Relaxed structures from a DFT study of interstitial H near the interface of SiO2 on Si0.75Ge0.25(110) strained to Si

They can include metastable forms and reference structures, such as a clean host or a free molecule. Learned potentials proposed many of the starting structures, and made any amorphous part.

A periodic cell (Ge24H7O73Si128, charge -1), relaxed in r2SCAN:
232
Lattice="10.8886 0 0 0 11.5491 0 -0.1192 0.8476 31.2664" pbc="T T T"
Si 1.518 4.104 0.546
Si 1.492 0.324 0.627
Si 7.931 2.164 0.638
Si 7.965 6.087 0.637
Si 2.865 6.049 0.684
Si 1.465 7.912 0.668
Si 2.733 9.89 0.737
Si 6.629 0.216 0.85
Si 2.9 2.205 0.773
Si 6.683 4.14 0.836
Si 6.711 8.048 0.84
Si 8.08 9.941 0.814
Si 9.505 2.206 2.447
Si 0.024 4.124 2.445
Si 0.014 0.307 2.516
Si 9.507 6.029 2.457
Ge 0.025 7.957 2.588
Si 9.547 9.93 2.625
Si 4.031 6.057 2.714
Si 5.335 0.24 2.771
Si 4.045 2.184 2.787
Ge 5.397 4.127 2.807
Ge 5.38 8.017 2.778
Si 3.949 9.914 2.758
Si 1.273 0.225 4.538
Si 8.168 2.202 4.452
Si 1.286 4.163 4.478
Si 8.209 6.037 4.481
Si 6.791 0.305 4.588
Ge 2.596 2.193 4.634
Si 2.652 6.059 4.594
Si 6.832 7.933 4.634
Si 1.333 7.995 4.614
Ge 8.18 9.906 4.601
Si 6.856 4.13 4.652
Ge 2.747 9.91 4.806
Si 5.495 0.319 6.537
Si 10.849 0.254 6.483
Ge 9.467 2.177 6.474
Ge -0.02 4.157 6.484
Si 4.075 6.026 6.481
Si 9.492 6.09 6.465
Si 5.469 7.899 6.532
Si 10.86 7.978 6.53
Ge 4.07 2.218 6.572
Si 5.47 4.142 6.555
Si 9.518 9.894 6.576
Si 4.314 9.892 6.896
H 5.283 9.853 8.24
Ge 8.123 6.082 8.433
Ge 1.314 0.281 8.463
Si 6.799 0.282 8.479
Si 2.7 2.218 8.521
Si 8.137 2.199 8.474
Si 1.339 4.111 8.472
Si 6.789 4.112 8.488
Ge 2.717 6.06 8.462
Si 1.306 7.989 8.473
Si 6.734 8.025 8.504
Si 2.669 9.877 8.55
Si 8.142 9.907 8.484
Si 9.492 2.204 10.399
Si 0.001 4.091 10.413
Ge 5.414 4.129 10.446
Si 4.077 6.091 10.423
Ge 9.545 6.054 10.403
Si 0.005 8.014 10.436
Si 9.51 9.903 10.401
Ge 5.4 11.817 10.43
Si 10.843 11.83 10.439
Si 4.01 2.205 10.46
Si 5.419 7.997 10.464
Si 4.019 9.87 10.477
Si 8.126 2.198 12.321
Ge 2.677 6.071 12.348
Si 2.679 2.189 12.393
Si 1.325 4.106 12.355
Si 6.771 4.097 12.409
Ge 8.127 6.054 12.383
Si 1.306 8.027 12.407
Si 6.734 7.993 12.423
Si 2.711 9.905 12.434
Ge 8.153 9.902 12.375
Si 1.342 11.807 12.358
Si 6.766 11.841 12.392
Si 4.053 2.172 14.305
Ge 9.514 2.223 14.253
Si 5.419 4.076 14.33
Si 0.005 4.157 14.296
Ge 4.096 6.073 14.33
Si 9.522 6.067 14.308
Ge 0.009 11.786 14.344
Si 5.418 11.827 14.323
Si -0.035 7.984 14.351
Si 5.425 8.039 14.392
Si 4.027 9.924 14.403
Si 9.478 9.87 14.366
Si 1.452 4.103 16.157
Ge 8.076 6.057 16.205
Si 2.772 2.17 16.262
Ge 8.198 2.198 16.274
Si 6.734 4.095 16.268
Si 2.725 6.039 16.265
Si 8.079 9.912 16.261
Si 6.753 11.831 16.257
Si 1.345 11.851 16.336
Ge 1.301 7.976 16.363
Si 6.69 8.023 16.388
Si 2.707 9.927 16.389
Si 0.185 4.197 18.075
Si 9.513 5.942 18.063
Si 4.107 2.183 18.215
Si 9.661 2.329 18.184
Si 5.437 4.112 18.237
Si 4.029 5.995 18.205
Si 9.407 9.973 18.172
Si 5.45 11.801 18.214
Si 10.662 7.977 18.255
Si -0.037 11.815 18.264
Si 5.289 7.949 18.364
Si 3.999 9.977 18.387
H 3.188 2.172 19.395
O 8.626 2.754 19.403
O 8.601 5.508 19.377
O 1.04 4.342 19.499
O 6.429 11.743 19.544
O 6.38 4.111 19.602
O 3.099 5.998 19.567
O 8.522 10.109 19.567
O 0.854 11.587 19.636
O 6.104 7.678 19.799
O 3.132 10.277 19.775
Si 7.958 4.13 19.944
Si 1.908 5.346 20.433
Si 0.276 7.93 20.534
Si 7.422 10.868 20.466
Si 1.774 10.653 20.589
O 1.007 6.554 21.021
O 1.077 9.259 21.015
H 9.843 7.966 21.191
Si 6.111 8.197 21.324
O 6.646 9.725 21.312
O 8.253 4.13 21.51
O 8.086 11.9 21.52
O 2.509 4.521 21.676
O 4.629 8.222 21.998
O 1.971 11.472 21.96
O 6.989 7.221 22.298
O 3.113 2.112 22.598
O 4.965 3.996 22.585
Si 3.368 3.703 22.742
Si 7.708 0.843 23.013
O 6.616 2.025 23.019
Si 8.73 4.607 22.955
O 9.191 6.168 23.018
Si 2.097 0.989 23.164
O 9.978 3.727 23.452
Si 8.106 7.284 23.488
O 0.722 1.701 23.64
Si 6.093 3.427 23.615
Si 4.449 8.344 23.604
O 8.423 8.878 23.657
O 9.045 1.282 23.779
O 7.381 4.383 23.848
O 7.023 11.175 23.793
O 3.21 9.289 23.978
Si 10.223 2.3 24.183
O 4.123 6.869 24.213
O 5.825 8.931 24.243
O 2.941 4.073 24.27
Si 7.233 9.719 24.414
O 2.694 11.785 24.472
O 0.789 10.084 24.822
H 0.363 9.226 24.872
O 7.831 6.862 25.049
Si 2.388 10.271 24.973
O 5.343 3.282 25.053
Si 3.895 3.811 25.565
Si 3.614 6.71 25.749
O 10.135 2.547 25.788
O 2.011 6.977 25.846
O 7.598 9.924 25.974
O 10.297 7.175 26.115
O 9.088 4.896 26.333
O 4.004 5.246 26.317
Si 8.818 6.491 26.286
O 3.253 2.693 26.517
O 2.861 10.022 26.506
H 6.698 12.264 26.488
O 4.382 7.858 26.573
Si 0.811 7.043 26.928
Si 9.469 3.45 26.958
Si 6.778 10.896 27
O 5.307 10.293 27.173
Si 4.076 9.283 27.282
O 8.13 2.81 27.615
O 8.146 7.055 27.636
O 1.373 1.317 27.789
Si 2.651 2.286 27.949
O 0.882 5.754 27.868
O 1.016 8.307 27.897
O 10.479 3.591 28.217
O 7.483 10.877 28.451
O 9.868 12.035 28.548
O 2.18 3.637 28.714
O 9.691 9.435 28.711
O 3.747 1.489 28.834
Si 0.798 4.47 28.826
O 3.858 8.894 28.838
O 7.39 4.963 28.907
Si 7.451 3.364 28.985
Si 7.427 6.562 28.994
Si 0.543 12.132 28.964
O 5.924 2.858 29.055
O 5.916 7.15 29.064
Si 0.365 9.191 29.068
O 1.121 10.624 29.117
Si 8.94 10.819 29.102
Si 4.772 8 29.847
Si 4.808 2.071 29.911
O 8.301 2.916 30.301
O 8.313 6.994 30.29
O 0.668 1.339 30.39
O 0.559 4.886 30.367
O 0.486 8.527 30.53
O 3.788 7 30.654
O 8.871 10.913 30.705
O 5.541 0.912 30.761
O 5.539 9.019 30.833
O 4 3.051 30.909
H 3.562 10.75 30.864
H 5.595 5.035 30.979

A periodic cell (Ge24H7O73Si128, charge +1), relaxed in HSE06:
232
Lattice="10.8886 0 0 0 11.5491 0 -0.1192 0.8476 31.2664" pbc="T T T"
Si 1.507 4.094 0.535
Si 1.495 0.325 0.619
Si 7.919 2.166 0.629
Si 7.954 6.075 0.628
Si 1.463 7.904 0.647
Si 2.857 6.039 0.664
Si 2.724 9.884 0.701
Si 6.62 0.223 0.848
Si 2.899 2.205 0.768
Si 6.67 4.136 0.831
Si 6.704 8.034 0.836
Si 8.057 9.942 0.796
Si 9.478 2.205 2.443
Si 0.006 4.113 2.435
Si -0.01 0.314 2.49
Si 9.492 6.019 2.45
Ge 0.004 7.952 2.559
Si 9.537 9.931 2.601
Si 4.018 6.04 2.701
Si 3.982 9.916 2.687
Si 5.342 0.254 2.781
Si 4.04 2.182 2.784
Ge 5.399 4.121 2.809
Ge 5.375 7.995 2.788
Si 1.205 0.292 4.526
Si 8.166 2.195 4.459
Si 1.253 4.144 4.468
Si 8.216 6.019 4.483
Si 6.78 0.301 4.608
Ge 2.606 2.201 4.638
Si 2.622 6.028 4.56
Si 1.282 7.943 4.598
Si 6.884 7.947 4.619
Ge 2.598 9.923 4.597
Ge 8.197 9.933 4.594
Si 6.855 4.123 4.653
Si 5.235 7.97 6.255
Si 10.854 0.252 6.512
Ge 9.461 2.171 6.48
Ge -0.016 4.147 6.496
Si 5.476 4.138 6.545
Si 4.016 5.981 6.46
Si 9.511 6.091 6.45
Si -0.02 7.982 6.548
Si 4.021 9.957 6.522
Si 5.465 0.265 6.55
Ge 4.068 2.209 6.588
Si 9.525 9.891 6.57
H 5.769 8.013 7.767
Ge 8.165 6.007 8.421
Ge 1.353 0.268 8.473
Si 6.774 0.277 8.496
Si 2.709 2.224 8.538
Si 8.125 2.191 8.466
Si 1.342 4.109 8.484
Si 6.755 4.092 8.499
Ge 2.722 6.061 8.478
Si 1.336 8 8.476
Si 2.745 9.866 8.504
Si 8.195 9.961 8.507
Si 6.964 8.005 8.824
Si -0.015 0.285 10.448
Si 9.49 2.19 10.393
Si 0.003 4.079 10.417
Si 4.089 6.082 10.436
Ge 9.565 6.061 10.423
Si 0.031 8.027 10.437
Si 9.54 9.915 10.441
Si 4.01 2.204 10.474
Ge 5.423 4.121 10.476
Si 4.047 9.87 10.474
Ge 5.412 11.823 10.461
Si 5.43 7.988 10.594
Si 8.146 2.195 12.327
Si 2.689 2.191 12.406
Si 1.329 4.102 12.36
Si 6.793 4.091 12.425
Ge 8.147 6.049 12.406
Ge 2.684 6.07 12.359
Si 1.317 8.027 12.413
Si 2.717 9.903 12.422
Ge 8.176 9.909 12.406
Si 1.358 11.811 12.368
Si 6.786 11.841 12.414
Si 6.77 7.996 12.514
Si 4.067 2.174 14.309
Ge 9.534 2.22 14.257
Si 5.434 4.073 14.337
Si 0.024 4.155 14.305
Ge 4.111 6.069 14.339
Si 9.55 6.066 14.321
Si 5.427 11.829 14.33
Si -0.014 7.985 14.362
Si 5.43 8.041 14.441
Si 4.039 9.927 14.396
Si 9.502 9.869 14.391
Ge 0.031 11.785 14.357
Si 1.472 4.099 16.158
Ge 8.087 6.059 16.201
Si 2.792 2.17 16.265
Ge 8.212 2.196 16.274
Si 6.752 4.093 16.265
Si 2.736 6.037 16.271
Si 8.088 9.914 16.27
Si 6.766 11.83 16.257
Si 1.368 11.855 16.342
Ge 1.315 7.976 16.373
Si 6.705 8.025 16.419
Si 2.718 9.928 16.38
Si 0.203 4.2 18.075
Si 9.53 5.942 18.056
Si 4.13 2.182 18.212
Si 9.682 2.333 18.183
Si 5.456 4.108 18.232
Si 4.048 5.988 18.207
Si 9.421 9.979 18.178
Si 5.462 11.798 18.213
Si 10.666 7.98 18.256
Si -0.022 11.819 18.264
Si 5.291 7.948 18.383
Si 4.01 9.98 18.383
O 8.608 5.503 19.35
H 3.202 2.175 19.379
O 8.645 2.758 19.386
O 1.056 4.344 19.488
O 6.446 11.731 19.526
O 6.402 4.104 19.583
O 3.115 5.976 19.555
O 8.54 10.122 19.563
O 0.869 11.595 19.624
O 6.095 7.681 19.808
O 3.133 10.289 19.75
Si 7.977 4.13 19.936
Si 1.925 5.341 20.432
Si 0.294 7.931 20.536
Si 7.434 10.87 20.467
Si 1.784 10.661 20.582
O 1.032 6.558 21
O 1.093 9.264 20.989
H 9.865 7.964 21.193
Si 6.117 8.201 21.335
O 6.659 9.723 21.297
O 8.28 4.138 21.493
O 8.085 11.907 21.515
O 2.515 4.519 21.673
O 4.639 8.233 22.006
O 1.971 11.473 21.952
O 6.997 7.228 22.3
O 3.095 2.111 22.584
O 4.96 3.978 22.578
Si 3.366 3.693 22.74
Si 8.73 4.607 22.949
Si 7.708 0.839 23.012
O 6.619 2.019 23.021
O 9.188 6.167 23.018
Si 2.088 0.989 23.159
O 9.967 3.721 23.455
Si 8.107 7.281 23.495
O 0.712 1.696 23.634
Si 6.091 3.42 23.607
Si 4.456 8.351 23.611
O 8.428 8.871 23.67
O 9.043 1.274 23.778
O 7.372 4.386 23.821
O 7.027 11.166 23.782
O 3.223 9.302 23.981
Si 10.216 2.294 24.177
O 4.116 6.882 24.218
O 5.835 8.925 24.249
O 2.946 4.063 24.268
Si 7.239 9.718 24.414
O 2.689 11.791 24.467
H 0.393 9.211 24.791
O 0.801 10.075 24.83
O 5.348 3.281 25.049
Si 2.396 10.279 24.97
O 7.836 6.855 25.054
Si 3.903 3.812 25.557
Si 3.612 6.708 25.749
O 10.127 2.542 25.785
O 2.01 6.965 25.859
O 7.595 9.938 25.973
O 10.296 7.156 26.134
O 9.072 4.888 26.338
O 4.01 5.245 26.308
Si 8.817 6.481 26.287
H 6.667 0.723 26.485
O 3.262 2.702 26.523
O 2.876 10.032 26.503
O 4.373 7.851 26.587
Si 9.47 3.447 26.949
Si 0.812 7.044 26.934
Si 6.771 10.905 26.991
O 5.315 10.28 27.2
Si 4.078 9.281 27.279
O 8.138 2.813 27.632
O 8.143 7.037 27.643
O 1.385 1.314 27.806
Si 2.655 2.295 27.945
O 0.89 5.777 27.906
O 1.008 8.317 27.896
O 10.484 3.6 28.204
O 7.488 10.9 28.441
O 9.876 12.039 28.566
O 2.178 3.637 28.721
O 9.686 9.441 28.726
O 3.748 1.506 28.844
Si 0.799 4.471 28.819
O 3.859 8.893 28.843
O 7.375 4.96 28.948
Si 7.463 3.364 28.993
Si 7.427 6.556 28.995
Si 0.548 12.13 28.968
O 5.945 2.843 29.094
O 5.925 7.154 29.092
Si 0.359 9.194 29.062
O 1.116 10.623 29.146
Si 8.935 10.826 29.093
Si 4.762 7.994 29.841
Si 4.804 2.075 29.918
O 8.313 2.926 30.317
O 8.311 6.986 30.3
O 0.668 1.333 30.401
O 0.554 4.864 30.372
O 0.482 8.524 30.528
O 3.777 6.987 30.648
O 8.842 10.912 30.701
O 5.502 0.913 30.796
H 3.558 10.748 30.838
O 4.002 3.058 30.924
O 5.498 8.996 30.874
H 5.562 5.038 30.997

A periodic cell (Ge24H7O73Si128, charge +1), relaxed in HSE06:
232
Lattice="10.8886 0 0 0 11.5491 0 -0.1192 0.8476 31.2664" pbc="T T T"
Si 1.512 4.098 0.537
Si 1.5 0.325 0.621
Si 7.933 2.169 0.635
Si 7.963 6.083 0.623
Si 1.468 7.906 0.648
Si 2.862 6.043 0.67
Si 2.729 9.886 0.706
Si 2.903 2.207 0.771
Si 6.684 4.14 0.835
Si 6.71 8.039 0.836
Si 8.066 9.943 0.794
Si 6.631 0.225 0.852
Si 0.018 4.124 2.445
Si 9.497 6.028 2.448
Si 0.002 0.31 2.498
Si 9.496 2.207 2.451
Ge 0.015 7.955 2.564
Si 9.542 9.931 2.603
Si 4.026 6.051 2.706
Si 3.99 9.912 2.69
Si 5.348 0.252 2.781
Si 4.05 2.183 2.783
Ge 5.402 4.128 2.807
Ge 5.39 7.998 2.789
Si 1.228 0.277 4.531
Si 8.162 2.193 4.452
Si 1.293 4.16 4.47
Si 8.188 6.042 4.461
Si 6.783 0.295 4.61
Ge 2.615 2.197 4.637
Si 2.669 6.049 4.596
Si 1.301 7.946 4.6
Ge 2.634 9.912 4.621
Ge 8.187 9.915 4.583
Si 6.859 4.125 4.65
Si 6.832 7.955 4.657
Si 9.548 6.1 6.377
Si 10.855 0.247 6.502
Ge 9.461 2.163 6.466
Ge 0.001 4.13 6.484
Si 5.473 4.146 6.538
Si 4.073 6.037 6.503
Si -0.007 8.001 6.546
Si 5.395 7.986 6.517
Si 4.06 9.923 6.548
Si 5.461 0.261 6.55
Ge 4.073 2.21 6.586
Si 9.514 9.893 6.556
Ge 8.388 5.712 8.403
Si 6.775 0.247 8.49
Ge 1.338 0.276 8.468
Si 8.14 2.137 8.465
Si 2.707 2.223 8.531
Si 6.745 4.003 8.489
Si 1.34 4.106 8.483
Ge 2.715 6.054 8.471
Si 1.343 8.003 8.475
Si 6.554 8.262 8.535
Si 2.733 9.887 8.498
Si 8.188 9.925 8.497
H 7.228 6.873 8.74
Si 9.488 2.177 10.4
Si 0.025 4.049 10.431
Si 4.07 6.098 10.426
Si 0.036 8.032 10.431
Si 9.517 9.898 10.434
Si -0.029 11.818 10.442
Si 4.008 2.215 10.468
Ge 5.42 4.139 10.474
Ge 9.609 6.042 10.471
Si 5.357 8.043 10.539
Si 3.982 9.913 10.494
Ge 5.403 11.828 10.456
Si 8.136 2.193 12.327
Si 2.69 2.182 12.406
Si 1.34 4.093 12.373
Si 6.782 4.088 12.424
Ge 2.681 6.069 12.359
Ge 8.118 6.056 12.396
Si 1.308 8.025 12.416
Si 6.742 8.011 12.445
Si 2.684 9.919 12.446
Ge 8.163 9.911 12.4
Si 1.331 11.818 12.373
Si 6.773 11.843 12.411
Si 4.062 2.17 14.311
Ge 9.518 2.227 14.261
Si 5.422 4.074 14.337
Si 0.01 4.16 14.302
Ge 4.103 6.072 14.339
Si 9.532 6.072 14.31
Si 5.421 11.828 14.332
Si -0.027 7.986 14.36
Si 5.425 8.042 14.404
Si 4.03 9.927 14.398
Si 9.488 9.87 14.386
Ge 0.01 11.792 14.361
Si 1.461 4.104 16.156
Ge 8.075 6.061 16.195
Si 2.78 2.173 16.262
Ge 8.199 2.2 16.277
Si 6.74 4.096 16.266
Si 2.728 6.04 16.27
Si 8.079 9.913 16.266
Si 6.758 11.83 16.257
Si 1.357 11.855 16.339
Ge 1.303 7.977 16.372
Si 6.691 8.027 16.396
Si 2.709 9.928 16.38
Si 0.194 4.202 18.075
Si 9.519 5.943 18.051
Si 4.117 2.183 18.209
Si 9.674 2.334 18.182
Si 5.444 4.11 18.233
Si 4.038 5.99 18.208
Si 9.412 9.979 18.175
Si 5.452 11.8 18.212
Si 10.657 7.979 18.257
Si -0.031 11.819 18.263
Si 5.283 7.95 18.374
Si 4 9.981 18.382
O 8.592 5.503 19.34
H 3.19 2.175 19.377
O 8.636 2.758 19.385
O 1.048 4.348 19.486
O 6.436 11.736 19.525
O 6.391 4.1 19.583
O 3.105 5.982 19.556
O 8.529 10.126 19.557
O 0.861 11.594 19.622
O 6.092 7.687 19.798
O 3.126 10.289 19.75
Si 7.966 4.13 19.934
Si 1.916 5.343 20.433
Si 0.285 7.932 20.537
Si 7.425 10.874 20.464
Si 1.776 10.661 20.582
O 1.022 6.558 21.002
O 1.084 9.264 20.988
H 9.854 7.966 21.19
Si 6.114 8.202 21.328
O 6.651 9.726 21.293
O 8.276 4.141 21.488
O 8.08 11.909 21.511
O 2.509 4.52 21.672
O 1.963 11.473 21.95
O 4.637 8.229 22.001
O 6.998 7.23 22.291
O 3.09 2.111 22.58
O 4.955 3.978 22.575
Si 3.361 3.693 22.739
Si 8.727 4.609 22.945
Si 7.705 0.84 23.009
O 6.617 2.022 23.016
O 9.187 6.168 23.012
Si 2.084 0.989 23.158
O 9.962 3.721 23.451
Si 8.107 7.283 23.489
O 0.709 1.697 23.633
Si 6.088 3.422 23.603
Si 4.455 8.35 23.607
O 8.426 8.874 23.663
O 9.04 1.274 23.776
O 7.367 4.39 23.815
O 7.022 11.167 23.778
O 3.224 9.304 23.976
Si 10.213 2.295 24.176
O 4.113 6.883 24.215
O 5.835 8.923 24.243
O 2.943 4.061 24.267
Si 7.237 9.719 24.409
O 2.687 11.792 24.464
H 0.395 9.21 24.808
O 0.803 10.075 24.831
O 5.347 3.282 25.045
O 7.84 6.858 25.049
Si 2.398 10.279 24.969
Si 3.902 3.812 25.556
Si 3.613 6.71 25.748
O 10.125 2.543 25.783
O 2.011 6.967 25.86
O 7.595 9.94 25.967
O 10.298 7.157 26.134
O 9.073 4.889 26.336
O 4.01 5.246 26.305
Si 8.819 6.483 26.284
H 6.664 0.723 26.48
O 3.265 2.703 26.524
O 2.882 10.033 26.501
O 4.376 7.851 26.584
Si 9.472 3.45 26.95
Si 0.814 7.045 26.937
Si 6.773 10.906 26.989
O 5.32 10.278 27.204
Si 4.081 9.28 27.28
O 8.143 2.813 27.635
O 8.142 7.04 27.637
O 1.392 1.316 27.809
Si 2.661 2.297 27.948
O 0.893 5.781 27.91
O 1.011 8.32 27.895
O 10.49 3.603 28.202
O 7.495 10.905 28.435
O 9.883 12.042 28.563
O 2.182 3.64 28.722
O 9.69 9.445 28.725
O 3.756 1.511 28.847
Si 0.803 4.473 28.821
O 3.861 8.888 28.842
O 7.386 4.963 28.946
Si 7.47 3.367 28.997
Si 7.431 6.559 28.993
Si 0.554 12.132 28.97
O 5.951 2.851 29.098
O 5.928 7.152 29.092
Si 0.363 9.197 29.063
O 1.121 10.625 29.148
Si 8.941 10.831 29.09
Si 4.768 7.995 29.844
Si 4.811 2.081 29.922
O 8.32 2.929 30.32
O 8.319 6.991 30.295
O 0.672 1.334 30.404
O 0.558 4.864 30.375
O 0.485 8.527 30.529
O 3.787 6.99 30.657
O 8.848 10.92 30.698
O 5.513 0.921 30.8
H 3.566 10.75 30.845
O 4.006 3.062 30.926
O 5.508 9.002 30.869
H 5.578 5.034 30.998

A periodic cell (Ge24H7O73Si128, net moment 1 μB), relaxed in HSE06:
232
Lattice="10.8886 0 0 0 11.5491 0 -0.1192 0.8476 31.2664" pbc="T T T"
Si 1.514 4.096 0.549
Si 1.499 0.324 0.635
Si 7.931 2.169 0.648
Si 7.965 6.083 0.634
Si 2.864 6.041 0.68
Si 1.468 7.905 0.661
Si 2.731 9.885 0.72
Si 2.903 2.206 0.785
Si 6.683 4.141 0.844
Si 6.709 8.041 0.836
Si 8.065 9.945 0.809
Si 6.626 0.226 0.866
Si -0.001 0.309 2.506
Si 9.493 2.205 2.461
Si 0.02 4.118 2.452
Si 9.502 6.02 2.455
Ge 0.013 7.952 2.573
Si 9.539 9.929 2.617
Si 4.029 6.049 2.713
Si 3.984 9.915 2.707
Si 5.344 0.255 2.795
Si 4.046 2.19 2.799
Ge 5.408 4.128 2.82
Ge 5.387 8.002 2.781
Si 1.232 0.285 4.534
Si 8.165 2.192 4.468
Si 1.27 4.172 4.49
Si 8.213 6.036 4.477
Si 6.785 0.292 4.622
Si 2.659 6.048 4.593
Si 6.841 7.932 4.636
Si 1.303 7.951 4.606
Ge 2.636 9.918 4.644
Ge 8.187 9.905 4.602
Ge 2.609 2.208 4.655
Si 6.865 4.128 4.665
Si -0.024 0.257 6.508
Ge 9.465 2.18 6.487
Ge 10.855 4.167 6.505
Si 4.071 6.009 6.486
Si 9.477 6.122 6.463
Si 5.417 7.924 6.487
Si -0.013 7.985 6.545
Si 4.092 9.873 6.549
Si 5.473 0.232 6.569
Ge 4.082 2.187 6.597
Si 5.47 4.127 6.552
Si 9.541 9.899 6.565
Ge 8.074 6.145 8.41
Ge 1.362 0.258 8.47
Si 6.819 0.287 8.492
Si 2.703 2.22 8.534
Si 8.122 2.232 8.468
Si 1.334 4.115 8.481
Si 6.766 4.15 8.49
Ge 2.725 6.054 8.471
Si 1.342 8.001 8.476
Si 6.548 8.31 8.528
H 5.591 9.584 8.5
Si 2.767 9.856 8.505
Si 8.225 9.956 8.498
Si -0.02 0.289 10.439
Si 9.489 2.203 10.385
Si -0.026 4.106 10.398
Si 4.07 6.065 10.442
Ge 9.519 6.101 10.383
Si 0.032 8.029 10.436
Si 9.544 9.914 10.428
Ge 5.415 11.794 10.441
Si 4.015 2.188 10.463
Ge 5.416 4.112 10.459
Si 4.034 9.845 10.499
Si 5.407 7.958 10.563
Si 8.138 2.194 12.317
Si 1.306 4.113 12.345
Si 2.677 2.198 12.388
Si 6.786 4.093 12.41
Ge 2.67 6.069 12.361
Ge 8.144 6.05 12.393
Si 1.31 8.031 12.414
Si 2.696 9.918 12.429
Ge 8.164 9.902 12.385
Si 1.341 11.824 12.367
Si 6.778 11.84 12.401
Si 6.756 7.985 12.473
Si 4.056 2.179 14.295
Ge 9.519 2.223 14.252
Si 5.428 4.074 14.325
Si 0.013 4.153 14.299
Ge 4.105 6.071 14.333
Si 9.54 6.065 14.312
Si 5.418 11.832 14.318
Si -0.026 7.985 14.355
Si 5.425 8.043 14.413
Si 4.029 9.929 14.391
Si 9.486 9.867 14.375
Ge 0.012 11.788 14.351
Si 1.465 4.1 16.15
Ge 8.076 6.061 16.192
Si 6.753 11.831 16.249
Si 2.784 2.17 16.254
Ge 8.199 2.198 16.269
Si 6.742 4.095 16.256
Si 2.731 6.038 16.266
Si 8.078 9.915 16.259
Si 1.358 11.854 16.331
Ge 1.307 7.977 16.363
Si 6.691 8.027 16.401
Si 2.712 9.928 16.376
Si 9.52 5.941 18.046
Si 0.195 4.2 18.065
Si 4.121 2.182 18.201
Si 9.674 2.332 18.172
Si 5.449 4.108 18.222
Si 4.04 5.987 18.202
Si 10.657 7.98 18.246
Si 9.412 9.981 18.166
Si 5.453 11.797 18.206
Si -0.028 11.819 18.254
Si 5.284 7.949 18.371
Si 3.999 9.98 18.378
O 8.606 5.501 19.349
H 3.197 2.176 19.373
O 8.645 2.755 19.387
O 1.046 4.346 19.483
O 6.433 11.731 19.527
O 6.397 4.1 19.576
O 3.115 5.971 19.559
O 8.534 10.126 19.557
O 0.858 11.595 19.62
O 6.09 7.682 19.802
O 3.126 10.288 19.752
Si 7.971 4.127 19.927
Si 1.916 5.341 20.425
Si 0.284 7.931 20.523
Si 7.427 10.871 20.459
Si 1.773 10.66 20.575
O 1.026 6.56 20.994
O 1.08 9.263 20.985
H 9.858 7.96 21.188
Si 6.114 8.201 21.327
O 6.657 9.722 21.296
O 8.268 4.134 21.488
O 8.077 11.906 21.512
O 2.498 4.519 21.674
O 1.957 11.469 21.949
O 4.637 8.233 22.004
O 6.992 7.227 22.297
O 3.081 2.109 22.581
O 4.947 3.974 22.573
Si 3.352 3.692 22.737
Si 8.72 4.604 22.942
Si 7.699 0.836 23.008
O 6.609 2.016 23.017
O 9.182 6.162 23.012
Si 2.075 0.985 23.155
O 9.955 3.717 23.452
Si 8.104 7.279 23.491
O 0.7 1.691 23.634
Si 6.08 3.418 23.601
Si 4.454 8.35 23.608
O 8.425 8.869 23.665
O 9.031 1.272 23.78
O 7.36 4.386 23.814
O 7.018 11.162 23.778
O 3.224 9.305 23.978
Si 10.205 2.292 24.179
O 4.106 6.881 24.213
O 5.833 8.919 24.249
O 2.937 4.059 24.267
Si 7.236 9.715 24.411
O 2.68 11.79 24.463
H 0.397 9.203 24.819
O 0.803 10.069 24.834
O 5.341 3.28 25.043
Si 2.397 10.278 24.971
O 7.838 6.853 25.051
Si 3.896 3.809 25.556
Si 3.607 6.709 25.746
O 10.12 2.541 25.785
O 2.006 6.966 25.862
O 7.598 9.939 25.967
O 10.295 7.152 26.135
O 9.069 4.885 26.338
O 4.005 5.245 26.301
Si 8.815 6.478 26.289
H 6.664 0.718 26.478
O 3.262 2.699 26.523
O 2.885 10.034 26.501
O 4.374 7.851 26.577
Si 0.809 7.045 26.941
Si 9.469 3.446 26.957
Si 6.777 10.903 26.992
O 5.324 10.272 27.201
Si 4.083 9.277 27.282
O 8.143 2.807 27.642
O 8.139 7.039 27.64
O 1.393 1.316 27.812
O 0.891 5.78 27.912
O 1.004 8.322 27.894
Si 2.663 2.296 27.953
O 10.492 3.603 28.202
O 7.5 10.906 28.434
O 9.886 12.042 28.568
O 2.185 3.644 28.716
O 9.691 9.447 28.735
O 3.761 1.511 28.845
Si 0.804 4.473 28.829
O 3.861 8.881 28.838
O 7.391 4.958 28.938
Si 7.468 3.363 29.006
Si 7.427 6.555 28.999
Si 0.558 12.132 28.978
O 5.947 2.852 29.098
O 5.919 7.139 29.082
Si 0.364 9.197 29.071
O 1.125 10.624 29.142
Si 8.943 10.834 29.102
Si 4.769 7.99 29.845
Si 4.811 2.081 29.93
O 8.318 2.927 30.327
O 8.312 6.989 30.297
O 0.68 1.334 30.407
O 0.562 4.861 30.379
O 0.493 8.526 30.531
O 3.786 6.993 30.66
O 8.844 10.928 30.704
O 5.517 0.921 30.801
O 5.526 9.003 30.847
O 4 3.06 30.927
H 3.561 10.75 30.852
H 5.585 5.032 31
